Relaxed surfaces of TiPd3Zn2 (P2/m)

Miller indices refer to the conventional cell with roughly a = 4.5 Å, b = 2.9 Å, c = 6.9 Å, beta = 98.7°. A slab's termination, or an adsorbate's site, needn't be the most stable one. Unless it was free, the lattice is the bulk crystal's, which may come from another functional.

A (001) slab (12 Pd, 4 Ti and 8 Zn atoms), relaxed in r2SCAN:
24
Lattice="2.9174 0 0 0 9.0145 0 0 0 25.7082" pbc="T T F"
Pd 1.459 0.248 7.285
Pd 1.459 4.755 7.285
Zn 0 2.502 7.424
Zn 0 7.01 7.424
Ti 0 0.25 9.408
Ti 0 4.757 9.408
Pd 1.459 2.505 9.697
Pd 1.459 7.012 9.697
Pd 1.459 0.327 11.676
Pd 1.459 4.835 11.676
Zn 0 2.605 11.84
Zn 0 7.112 11.84
Zn 0 0.816 13.868
Zn 0 5.324 13.868
Pd 1.459 3.094 14.033
Pd 1.459 7.601 14.033
Pd 1.459 0.917 16.011
Pd 1.459 5.424 16.011
Ti 0 3.172 16.3
Ti 0 7.679 16.3
Zn 0 0.919 18.284
Zn 0 5.426 18.284
Pd 1.459 3.173 18.424
Pd 1.459 7.68 18.424
